Relaxed structures from a DFT study of NHNH adsorbed on Ir(111) precovered with 13.6 F per nm²

They can include metastable forms and reference structures, such as a clean host or a free molecule. Learned potentials proposed many of the starting structures, and made any amorphous part.

A slab (F14H2Ir96N2), relaxed in rev-vdW-DF2 with the first 64 atoms held:
114
Lattice="10.9144 0 0 -5.4572 9.4522 0 0 0 27.5" pbc="T T F"
Ir 1.364 0.788 6
Ir 4.093 0.788 6
Ir 6.822 0.788 6
Ir 9.55 0.788 6
Ir 0 3.151 6
Ir 2.729 3.151 6
Ir 5.457 3.151 6
Ir 8.186 3.151 6
Ir -1.364 5.514 6
Ir 1.364 5.514 6
Ir 4.093 5.514 6
Ir 6.822 5.514 6
Ir -2.729 7.877 6
Ir 0 7.877 6
Ir 2.729 7.877 6
Ir 5.457 7.877 6
Ir 0 0 8.228
Ir 2.729 0 8.228
Ir 5.457 0 8.228
Ir 8.186 0 8.228
Ir -1.364 2.363 8.228
Ir 1.364 2.363 8.228
Ir 4.093 2.363 8.228
Ir 6.822 2.363 8.228
Ir -2.729 4.726 8.228
Ir 0 4.726 8.228
Ir 2.729 4.726 8.228
Ir 5.457 4.726 8.228
Ir -4.093 7.089 8.228
Ir -1.364 7.089 8.228
Ir 1.364 7.089 8.228
Ir 4.093 7.089 8.228
Ir 0 1.575 10.456
Ir 2.729 1.575 10.456
Ir 5.457 1.575 10.456
Ir 8.186 1.575 10.456
Ir -1.364 3.938 10.456
Ir 1.364 3.938 10.456
Ir 4.093 3.938 10.456
Ir 6.822 3.938 10.456
Ir -2.729 6.301 10.456
Ir 0 6.301 10.456
Ir 2.729 6.301 10.456
Ir 5.457 6.301 10.456
Ir -4.093 8.665 10.456
Ir -1.364 8.665 10.456
Ir 1.364 8.665 10.456
Ir 4.093 8.665 10.456
Ir 1.364 0.788 12.684
Ir 4.093 0.788 12.684
Ir 6.822 0.788 12.684
Ir 9.55 0.788 12.684
Ir 0 3.151 12.684
Ir 2.729 3.151 12.684
Ir 5.457 3.151 12.684
Ir 8.186 3.151 12.684
Ir -1.364 5.514 12.684
Ir 1.364 5.514 12.684
Ir 4.093 5.514 12.684
Ir 6.822 5.514 12.684
Ir -2.729 7.877 12.684
Ir 0 7.877 12.684
Ir 2.729 7.877 12.684
Ir 5.457 7.877 12.684
Ir -0.001 0.001 14.948
Ir 2.723 0.003 14.933
Ir 1.363 2.364 14.948
Ir 4.099 2.356 14.942
Ir 6.829 2.351 14.946
Ir -2.714 4.726 14.946
Ir 0.003 4.726 14.94
Ir 2.735 4.712 14.935
Ir 5.47 4.719 14.943
Ir -4.084 7.088 14.942
Ir -1.356 7.09 14.921
Ir 1.389 7.075 14.886
Ir 4.109 7.091 14.935
Ir 0.003 9.445 14.921
Ir 2.73 9.449 14.94
Ir -1.362 2.362 14.954
Ir 5.473 1.549 17.094
Ir 0 1.575 17.099
Ir 2.73 1.578 17.089
Ir 8.183 1.553 17.102
Ir 4.108 3.923 17.085
Ir 6.84 3.928 17.091
Ir -1.346 3.952 17.102
Ir 1.365 3.951 17.096
Ir -2.698 6.301 17.094
Ir 0.023 6.323 17.141
Ir 2.77 6.278 17.06
Ir 5.478 6.296 17.085
Ir 1.357 8.634 17.141
Ir -4.095 8.662 17.089
Ir -1.387 8.677 17.061
Ir 4.082 8.657 17.096
F 5.487 1.504 19.002
F 8.173 1.517 19.009
F 0.004 1.573 18.993
F 2.728 1.588 18.983
F 4.124 3.908 18.978
F 6.845 3.925 18.985
F -1.32 3.979 19.009
F 1.356 3.997 19.005
F 2.852 6.23 18.98
F -2.652 6.312 19.002
F 5.498 6.29 18.978
N 0.388 6.918 19.007
N 1.024 8.02 19.007
F 4.038 8.643 19.005
F -4.104 8.659 18.983
F -1.448 8.713 18.978
H 0.175 6.441 19.901
H 1.328 8.443 19.902

A slab (F14H2Ir96N2), relaxed in rev-vdW-DF2 with the first 64 atoms held:
114
Lattice="10.9144 0 0 -5.4572 9.4522 0 0 0 27.5" pbc="T T F"
Ir 1.364 0.788 6
Ir 4.093 0.788 6
Ir 6.822 0.788 6
Ir 9.55 0.788 6
Ir 0 3.151 6
Ir 2.729 3.151 6
Ir 5.457 3.151 6
Ir 8.186 3.151 6
Ir -1.364 5.514 6
Ir 1.364 5.514 6
Ir 4.093 5.514 6
Ir 6.822 5.514 6
Ir -2.729 7.877 6
Ir 0 7.877 6
Ir 2.729 7.877 6
Ir 5.457 7.877 6
Ir 0 0 8.228
Ir 2.729 0 8.228
Ir 5.457 0 8.228
Ir 8.186 0 8.228
Ir -1.364 2.363 8.228
Ir 1.364 2.363 8.228
Ir 4.093 2.363 8.228
Ir 6.822 2.363 8.228
Ir -2.729 4.726 8.228
Ir 0 4.726 8.228
Ir 2.729 4.726 8.228
Ir 5.457 4.726 8.228
Ir -4.093 7.089 8.228
Ir -1.364 7.089 8.228
Ir 1.364 7.089 8.228
Ir 4.093 7.089 8.228
Ir 0 1.575 10.456
Ir 2.729 1.575 10.456
Ir 5.457 1.575 10.456
Ir 8.186 1.575 10.456
Ir -1.364 3.938 10.456
Ir 1.364 3.938 10.456
Ir 4.093 3.938 10.456
Ir 6.822 3.938 10.456
Ir -2.729 6.301 10.456
Ir 0 6.301 10.456
Ir 2.729 6.301 10.456
Ir 5.457 6.301 10.456
Ir -4.093 8.665 10.456
Ir -1.364 8.665 10.456
Ir 1.364 8.665 10.456
Ir 4.093 8.665 10.456
Ir 1.364 0.788 12.684
Ir 4.093 0.788 12.684
Ir 6.822 0.788 12.684
Ir 9.55 0.788 12.684
Ir 0 3.151 12.684
Ir 2.729 3.151 12.684
Ir 5.457 3.151 12.684
Ir 8.186 3.151 12.684
Ir -1.364 5.514 12.684
Ir 1.364 5.514 12.684
Ir 4.093 5.514 12.684
Ir 6.822 5.514 12.684
Ir -2.729 7.877 12.684
Ir 0 7.877 12.684
Ir 2.729 7.877 12.684
Ir 5.457 7.877 12.684
Ir 2.731 -0.001 14.947
Ir -1.357 2.357 14.943
Ir 1.374 2.354 14.947
Ir 4.097 2.354 14.94
Ir 6.827 2.36 14.941
Ir -2.721 4.723 14.939
Ir 0.013 4.707 14.908
Ir 2.738 4.724 14.928
Ir 5.46 4.73 14.94
Ir -4.09 7.085 14.947
Ir -1.371 7.094 14.914
Ir 1.382 7.097 14.897
Ir 4.107 7.09 14.932
Ir 0.005 9.45 14.938
Ir 2.743 9.449 14.939
Ir -5.449 9.448 14.952
Ir 0.029 6.299 17.027
Ir 0.01 1.574 17.096
Ir 2.736 1.57 17.093
Ir 5.464 1.569 17.084
Ir 8.196 1.572 17.086
Ir 4.1 3.933 17.074
Ir 6.832 3.94 17.086
Ir -1.341 3.953 17.089
Ir 1.366 3.958 17.088
Ir -2.694 6.296 17.088
Ir 5.455 6.295 17.091
Ir -1.342 8.638 17.09
Ir 1.365 8.641 17.083
Ir -4.082 8.654 17.096
Ir 4.091 8.65 17.095
Ir 2.702 6.301 17.199
F 0.013 1.575 18.987
F 2.741 1.563 18.985
F 5.466 1.575 18.976
F 8.2 1.578 18.979
F 4.116 3.887 19.02
F 6.841 3.938 18.979
F -1.318 3.981 18.989
F 1.369 3.965 19.011
F -2.662 6.294 18.987
F 5.469 6.286 19.001
F -4.076 8.649 18.987
F -1.332 8.615 18.992
F 1.314 8.72 19.028
F 4.1 8.673 19.006
N 2.844 6.095 19.263
H 3.303 5.155 19.467
H 2.123 7.715 19.945
N 2.561 6.787 20.212

A slab (F14H2Ir96N2), relaxed in rev-vdW-DF2 with the first 64 atoms held:
114
Lattice="10.9144 0 0 -5.4572 9.4522 0 0 0 27.5" pbc="T T F"
Ir 1.364 0.788 6
Ir 4.093 0.788 6
Ir 6.822 0.788 6
Ir 9.55 0.788 6
Ir 0 3.151 6
Ir 2.729 3.151 6
Ir 5.457 3.151 6
Ir 8.186 3.151 6
Ir -1.364 5.514 6
Ir 1.364 5.514 6
Ir 4.093 5.514 6
Ir 6.822 5.514 6
Ir -2.729 7.877 6
Ir 0 7.877 6
Ir 2.729 7.877 6
Ir 5.457 7.877 6
Ir 0 0 8.228
Ir 2.729 0 8.228
Ir 5.457 0 8.228
Ir 8.186 0 8.228
Ir -1.364 2.363 8.228
Ir 1.364 2.363 8.228
Ir 4.093 2.363 8.228
Ir 6.822 2.363 8.228
Ir -2.729 4.726 8.228
Ir 0 4.726 8.228
Ir 2.729 4.726 8.228
Ir 5.457 4.726 8.228
Ir -4.093 7.089 8.228
Ir -1.364 7.089 8.228
Ir 1.364 7.089 8.228
Ir 4.093 7.089 8.228
Ir 0 1.575 10.456
Ir 2.729 1.575 10.456
Ir 5.457 1.575 10.456
Ir 8.186 1.575 10.456
Ir -1.364 3.938 10.456
Ir 1.364 3.938 10.456
Ir 4.093 3.938 10.456
Ir 6.822 3.938 10.456
Ir -2.729 6.301 10.456
Ir 0 6.301 10.456
Ir 2.729 6.301 10.456
Ir 5.457 6.301 10.456
Ir -4.093 8.665 10.456
Ir -1.364 8.665 10.456
Ir 1.364 8.665 10.456
Ir 4.093 8.665 10.456
Ir 1.364 0.788 12.684
Ir 4.093 0.788 12.684
Ir 6.822 0.788 12.684
Ir 9.55 0.788 12.684
Ir 0 3.151 12.684
Ir 2.729 3.151 12.684
Ir 5.457 3.151 12.684
Ir 8.186 3.151 12.684
Ir -1.364 5.514 12.684
Ir 1.364 5.514 12.684
Ir 4.093 5.514 12.684
Ir 6.822 5.514 12.684
Ir -2.729 7.877 12.684
Ir 0 7.877 12.684
Ir 2.729 7.877 12.684
Ir 5.457 7.877 12.684
Ir 0.024 0.002 14.907
Ir 8.177 0.004 14.91
Ir -1.358 2.361 14.939
Ir 1.375 2.363 14.944
Ir 6.827 2.36 14.943
Ir -2.727 4.727 14.941
Ir 0.008 4.724 14.945
Ir 2.739 4.72 14.941
Ir 5.465 4.715 14.927
Ir -4.08 7.089 14.925
Ir -1.357 7.087 14.947
Ir 1.369 7.084 14.942
Ir 4.098 7.072 14.899
Ir -2.716 9.45 14.948
Ir 0.001 9.448 14.948
Ir 4.101 2.358 14.95
Ir 4.11 8.644 17.022
Ir 8.207 1.549 17.087
Ir -0.002 1.551 17.09
Ir 2.736 1.571 17.096
Ir 5.472 1.57 17.095
Ir -1.36 3.931 17.088
Ir 1.375 3.935 17.09
Ir 4.106 3.946 17.093
Ir 6.829 3.937 17.083
Ir -2.736 6.301 17.086
Ir 0.009 6.299 17.091
Ir 2.751 6.314 17.093
Ir -4.111 8.657 17.089
Ir -1.356 8.66 17.096
Ir 1.4 8.659 17.091
Ir 5.446 6.32 17.177
F -0.016 1.517 18.991
F 8.226 1.522 18.989
F 2.74 1.573 18.987
F 5.479 1.567 18.987
F -1.356 3.927 18.981
F 1.376 3.932 18.982
F 4.12 3.946 19.003
F 6.835 3.933 19.02
F -2.738 6.298 18.998
F 0.008 6.297 18.982
F 2.732 6.346 19.011
F -4.111 8.683 19.007
F -1.35 8.656 18.987
F 1.43 8.661 18.994
N 5.526 6.206 19.209
H 6.057 5.343 19.511
H 4.57 7.74 19.778
N 5.095 6.903 20.112
